Relaxed structures from a DFT study of CH3CH2C(O)CHCHCHCH adsorbed on Rh(111)

They can include metastable forms and reference structures, such as a clean host or a free molecule. Learned potentials proposed many of the starting structures, and made any amorphous part.

A slab (C7H9ORh64), relaxed in rev-vdW-DF2 with the first 32 atoms held:
81
Lattice="10.7803 0 0 -5.3901 9.336 0 0 0 25" pbc="T T F"
Rh 0 1.556 6
Rh 2.695 1.556 6
Rh 5.39 1.556 6
Rh 8.085 1.556 6
Rh -1.347 3.89 6
Rh 1.347 3.89 6
Rh 4.043 3.89 6
Rh 6.738 3.89 6
Rh -2.695 6.224 6
Rh 0 6.224 6
Rh 2.695 6.224 6
Rh 5.39 6.224 6
Rh -4.043 8.558 6
Rh -1.348 8.558 6
Rh 1.348 8.558 6
Rh 4.043 8.558 6
Rh 1.347 0.778 8.2
Rh 4.043 0.778 8.2
Rh 6.738 0.778 8.2
Rh 9.433 0.778 8.2
Rh 0 3.112 8.2
Rh 2.695 3.112 8.2
Rh 5.39 3.112 8.2
Rh 8.085 3.112 8.2
Rh -1.347 5.446 8.2
Rh 1.347 5.446 8.2
Rh 4.043 5.446 8.2
Rh 6.738 5.446 8.2
Rh -2.695 7.78 8.2
Rh 0 7.78 8.2
Rh 2.695 7.78 8.2
Rh 5.39 7.78 8.2
Rh 2.687 0.004 10.359
Rh 5.383 0.017 10.36
Rh 8.08 0.021 10.395
Rh 10.771 0.005 10.364
Rh 1.337 2.337 10.365
Rh 6.741 2.336 10.371
Rh 9.424 2.346 10.364
Rh 4.043 2.365 10.394
Rh -0.006 4.667 10.368
Rh 2.703 4.668 10.374
Rh 5.397 4.671 10.366
Rh 8.083 4.657 10.374
Rh -1.364 7.001 10.36
Rh 1.348 7.004 10.366
Rh 4.045 6.997 10.371
Rh 6.725 6.991 10.369
Rh 0.021 1.536 12.538
Rh 2.679 1.545 12.523
Rh 5.358 1.527 12.517
Rh 1.317 3.894 12.52
Rh -2.685 6.248 12.519
Rh -0.028 6.227 12.529
Rh 2.644 6.242 12.522
Rh 4.041 8.549 12.532
Rh -4.052 8.555 12.529
Rh -1.36 8.559 12.523
Rh 1.326 8.563 12.526
Rh -1.347 3.908 12.625
Rh 3.979 3.915 12.599
Rh 6.706 3.898 12.572
Rh 5.373 6.239 12.638
Rh 8.086 1.532 12.68
C 9.108 2.686 14.183
O 4.168 4.574 14.536
C 6.621 3.179 14.606
C 6.574 4.617 14.586
H -0.798 2.283 14.73
C 7.823 2.352 14.713
C 5.27 5.329 14.669
H 5.683 2.68 14.889
H 7.459 5.186 14.897
H 3.898 7.95 14.876
H 7.762 1.528 15.438
H 6.092 7.055 15.646
C 5.194 6.421 15.733
H 3.026 6.639 15.708
C 3.928 7.265 15.747
H 5.282 5.887 16.702
H 3.886 7.885 16.655

A slab (C7H9ORh64), relaxed in rev-vdW-DF2 with the first 32 atoms held:
81
Lattice="10.7803 0 0 -5.3901 9.336 0 0 0 25" pbc="T T F"
Rh 0 1.556 6
Rh 2.695 1.556 6
Rh 5.39 1.556 6
Rh 8.085 1.556 6
Rh -1.347 3.89 6
Rh 1.347 3.89 6
Rh 4.043 3.89 6
Rh 6.738 3.89 6
Rh -2.695 6.224 6
Rh 0 6.224 6
Rh 2.695 6.224 6
Rh 5.39 6.224 6
Rh -4.043 8.558 6
Rh -1.348 8.558 6
Rh 1.348 8.558 6
Rh 4.043 8.558 6
Rh 1.347 0.778 8.2
Rh 4.043 0.778 8.2
Rh 6.738 0.778 8.2
Rh 9.433 0.778 8.2
Rh 0 3.112 8.2
Rh 2.695 3.112 8.2
Rh 5.39 3.112 8.2
Rh 8.085 3.112 8.2
Rh -1.347 5.446 8.2
Rh 1.347 5.446 8.2
Rh 4.043 5.446 8.2
Rh 6.738 5.446 8.2
Rh -2.695 7.78 8.2
Rh 0 7.78 8.2
Rh 2.695 7.78 8.2
Rh 5.39 7.78 8.2
Rh -1.348 2.336 10.35
Rh 0.01 0.002 10.372
Rh 2.688 0.002 10.394
Rh 1.348 2.32 10.367
Rh 4.034 2.326 10.364
Rh 6.727 2.331 10.364
Rh -0.004 4.671 10.362
Rh 2.688 4.662 10.359
Rh 5.387 4.665 10.361
Rh 8.077 4.678 10.372
Rh -4.026 7.008 10.409
Rh -1.357 7.018 10.359
Rh 1.321 6.992 10.384
Rh 4.044 7.003 10.362
Rh -0.021 9.33 10.382
Rh 2.693 9.331 10.359
Rh 5.372 1.58 12.527
Rh 8.089 1.553 12.521
Rh -1.36 3.849 12.498
Rh 1.344 3.929 12.516
Rh 4.032 3.891 12.53
Rh 6.723 3.875 12.53
Rh 2.699 6.222 12.522
Rh 5.369 6.196 12.526
Rh 4.012 8.543 12.521
Rh 1.372 8.58 12.507
Rh -0.013 1.574 12.609
Rh -2.68 6.201 12.575
Rh -0.019 6.209 12.564
Rh 2.653 1.6 12.656
Rh -4.074 8.501 12.666
Rh -1.309 8.611 12.674
C 1.309 1.453 14.185
O -1.31 6.344 14.344
C 1.01 0.1 14.643
C -1.003 7.618 14.674
C -3.431 8.369 14.702
C -1.995 8.646 14.713
H 1.188 2.297 14.885
H 1.085 7.215 14.999
H -3.759 7.417 15.134
H -5.347 9.271 15.137
H 3.707 0.26 15.162
C 0.27 7.786 15.477
H 0.56 8.849 15.473
H -0.223 6.223 16.913
C 0.058 7.285 16.914
H -0.738 7.853 17.418
H 0.982 7.399 17.496

A slab (C7H9ORh64), relaxed in rev-vdW-DF2 with the first 32 atoms held:
81
Lattice="10.7803 0 0 -5.3901 9.336 0 0 0 25" pbc="T T F"
Rh 0 1.556 6
Rh 2.695 1.556 6
Rh 5.39 1.556 6
Rh 8.085 1.556 6
Rh -1.347 3.89 6
Rh 1.347 3.89 6
Rh 4.043 3.89 6
Rh 6.738 3.89 6
Rh -2.695 6.224 6
Rh 0 6.224 6
Rh 2.695 6.224 6
Rh 5.39 6.224 6
Rh -4.043 8.558 6
Rh -1.348 8.558 6
Rh 1.348 8.558 6
Rh 4.043 8.558 6
Rh 1.347 0.778 8.2
Rh 4.043 0.778 8.2
Rh 6.738 0.778 8.2
Rh 9.433 0.778 8.2
Rh 0 3.112 8.2
Rh 2.695 3.112 8.2
Rh 5.39 3.112 8.2
Rh 8.085 3.112 8.2
Rh -1.347 5.446 8.2
Rh 1.347 5.446 8.2
Rh 4.043 5.446 8.2
Rh 6.738 5.446 8.2
Rh -2.695 7.78 8.2
Rh 0 7.78 8.2
Rh 2.695 7.78 8.2
Rh 5.39 7.78 8.2
Rh 2.691 0.006 10.364
Rh 5.388 0.029 10.389
Rh 8.079 0.024 10.388
Rh 10.772 0.001 10.362
Rh 1.346 2.339 10.364
Rh 4.053 2.329 10.376
Rh 6.724 2.347 10.384
Rh 9.406 2.331 10.389
Rh -0.013 4.668 10.357
Rh 2.702 4.663 10.357
Rh 5.382 4.662 10.357
Rh 8.069 4.67 10.363
Rh -1.359 7.014 10.359
Rh 1.358 7.009 10.372
Rh 4.047 7.001 10.367
Rh 6.719 6.997 10.384
Rh 0.011 1.554 12.523
Rh 2.685 1.561 12.53
Rh -1.344 3.909 12.519
Rh 1.289 3.889 12.526
Rh 6.762 3.916 12.54
Rh -0.017 6.229 12.518
Rh -2.672 6.255 12.522
Rh 2.643 6.252 12.541
Rh -4.056 8.558 12.532
Rh -1.366 8.573 12.526
Rh 1.331 8.551 12.522
Rh 4.056 8.568 12.525
Rh 8.09 1.549 12.619
Rh 3.929 3.903 12.581
Rh 5.392 1.584 12.724
Rh 5.405 6.218 12.664
C 4.159 5.242 14.079
O 7.662 1.446 14.627
C 5.596 2.676 14.646
C 6.287 3.98 14.581
C 5.481 5.207 14.64
H 3.36 5.767 14.653
H 1.067 7.942 14.741
C 6.361 1.468 14.842
H 4.582 2.675 15.063
H 7.253 4.016 15.104
H 5.777 5.963 15.38
H 4.734 0.279 15.582
C 1.158 8.418 15.744
C 5.81 0.409 15.783
H 2.229 8.547 15.95
H 0.73 7.705 16.464
H 5.887 0.84 16.802

A slab (C7H9ORh64), relaxed in rev-vdW-DF2 with the first 32 atoms held:
81
Lattice="10.7803 0 0 -5.3901 9.336 0 0 0 25" pbc="T T F"
Rh 0 1.556 6
Rh 2.695 1.556 6
Rh 5.39 1.556 6
Rh 8.085 1.556 6
Rh -1.347 3.89 6
Rh 1.347 3.89 6
Rh 4.043 3.89 6
Rh 6.738 3.89 6
Rh -2.695 6.224 6
Rh 0 6.224 6
Rh 2.695 6.224 6
Rh 5.39 6.224 6
Rh -4.043 8.558 6
Rh -1.348 8.558 6
Rh 1.348 8.558 6
Rh 4.043 8.558 6
Rh 1.347 0.778 8.2
Rh 4.043 0.778 8.2
Rh 6.738 0.778 8.2
Rh 9.433 0.778 8.2
Rh 0 3.112 8.2
Rh 2.695 3.112 8.2
Rh 5.39 3.112 8.2
Rh 8.085 3.112 8.2
Rh -1.347 5.446 8.2
Rh 1.347 5.446 8.2
Rh 4.043 5.446 8.2
Rh 6.738 5.446 8.2
Rh -2.695 7.78 8.2
Rh 0 7.78 8.2
Rh 2.695 7.78 8.2
Rh 5.39 7.78 8.2
Rh 2.694 0.011 10.369
Rh 10.777 0.002 10.365
Rh -1.331 2.326 10.384
Rh 4.018 2.341 10.409
Rh 6.725 2.335 10.361
Rh 1.346 2.351 10.363
Rh 0.014 4.664 10.381
Rh 2.693 4.671 10.4
Rh 5.373 4.67 10.37
Rh 8.079 4.663 10.357
Rh -1.347 6.999 10.365
Rh 1.347 6.996 10.361
Rh 4.03 6.99 10.366
Rh 6.728 7.004 10.351
Rh -0.008 9.334 10.361
Rh 2.693 9.331 10.358
Rh 5.396 1.526 12.528
Rh 8.072 1.554 12.52
Rh -1.391 3.915 12.507
Rh 6.754 3.873 12.522
Rh -2.721 6.224 12.52
Rh -0.003 6.252 12.527
Rh -4.041 8.516 12.497
Rh -1.347 8.543 12.53
Rh 1.343 8.565 12.53
Rh 4.021 8.601 12.515
Rh 0.014 1.539 12.564
Rh 2.667 1.538 12.582
Rh 5.38 6.242 12.601
Rh 4.066 3.833 12.658
Rh 1.287 3.946 12.677
Rh 2.715 6.264 12.665
C 4.068 6.116 14.186
O 1.293 1.686 14.346
C 4.368 4.764 14.641
C 0.993 2.953 14.708
C 3.418 3.696 14.694
C 1.984 3.979 14.718
H 4.198 6.961 14.883
H -1.097 2.574 14.988
H 3.747 2.741 15.122
H 5.334 4.598 15.136
H -0.813 5.141 15.118
H 1.69 4.935 15.159
C -0.274 3.066 15.537
C -0.686 4.465 15.982
H -0.086 2.429 16.423
H -1.652 4.419 16.505
H 0.046 4.915 16.668

A slab (C7H9ORh64), relaxed in rev-vdW-DF2 with the first 32 atoms held:
81
Lattice="10.7803 0 0 -5.3901 9.336 0 0 0 25" pbc="T T F"
Rh 0 1.556 6
Rh 2.695 1.556 6
Rh 5.39 1.556 6
Rh 8.085 1.556 6
Rh -1.347 3.89 6
Rh 1.347 3.89 6
Rh 4.043 3.89 6
Rh 6.738 3.89 6
Rh -2.695 6.224 6
Rh 0 6.224 6
Rh 2.695 6.224 6
Rh 5.39 6.224 6
Rh -4.043 8.558 6
Rh -1.348 8.558 6
Rh 1.348 8.558 6
Rh 4.043 8.558 6
Rh 1.347 0.778 8.2
Rh 4.043 0.778 8.2
Rh 6.738 0.778 8.2
Rh 9.433 0.778 8.2
Rh 0 3.112 8.2
Rh 2.695 3.112 8.2
Rh 5.39 3.112 8.2
Rh 8.085 3.112 8.2
Rh -1.347 5.446 8.2
Rh 1.347 5.446 8.2
Rh 4.043 5.446 8.2
Rh 6.738 5.446 8.2
Rh -2.695 7.78 8.2
Rh 0 7.78 8.2
Rh 2.695 7.78 8.2
Rh 5.39 7.78 8.2
Rh 2.696 0.005 10.364
Rh 5.407 0.001 10.385
Rh 8.075 0.015 10.402
Rh 1.335 2.332 10.361
Rh 4.05 2.329 10.36
Rh 6.731 2.333 10.367
Rh 9.412 2.329 10.38
Rh -0.015 4.675 10.36
Rh 2.689 4.675 10.356
Rh 5.396 4.661 10.365
Rh 8.082 4.664 10.363
Rh -1.354 7.01 10.366
Rh 1.342 7.023 10.375
Rh 4.034 7.015 10.367
Rh 6.731 7.004 10.359
Rh 5.361 9.33 10.394
Rh 0.018 1.567 12.525
Rh 2.67 1.563 12.53
Rh -1.332 3.917 12.52
Rh 1.323 3.894 12.521
Rh 3.979 3.915 12.504
Rh -2.711 6.218 12.528
Rh -0.023 6.232 12.524
Rh 2.672 6.205 12.502
Rh 5.399 6.221 12.51
Rh -4.027 8.558 12.524
Rh -1.358 8.574 12.531
Rh 5.331 1.585 12.625
Rh 8.128 1.581 12.648
Rh 6.678 3.903 12.6
Rh 4.069 8.527 12.62
Rh 1.337 8.568 12.646
C 6.013 2.708 14.161
C 7.346 2.348 14.619
O 3.695 7.861 14.641
C 7.889 1.031 14.692
C 1.693 9.133 14.697
H 5.329 3.21 14.864
H 2.667 5.072 14.974
C 2.46 7.939 14.985
H 8.883 0.946 15.146
H 7.926 3.13 15.129
H 0.697 9.193 15.154
H 0.832 6.711 15.591
C 1.88 6.88 15.892
C 2.664 5.577 15.958
H 3.71 5.754 16.243
H 2.207 4.89 16.684
H 1.828 7.346 16.896
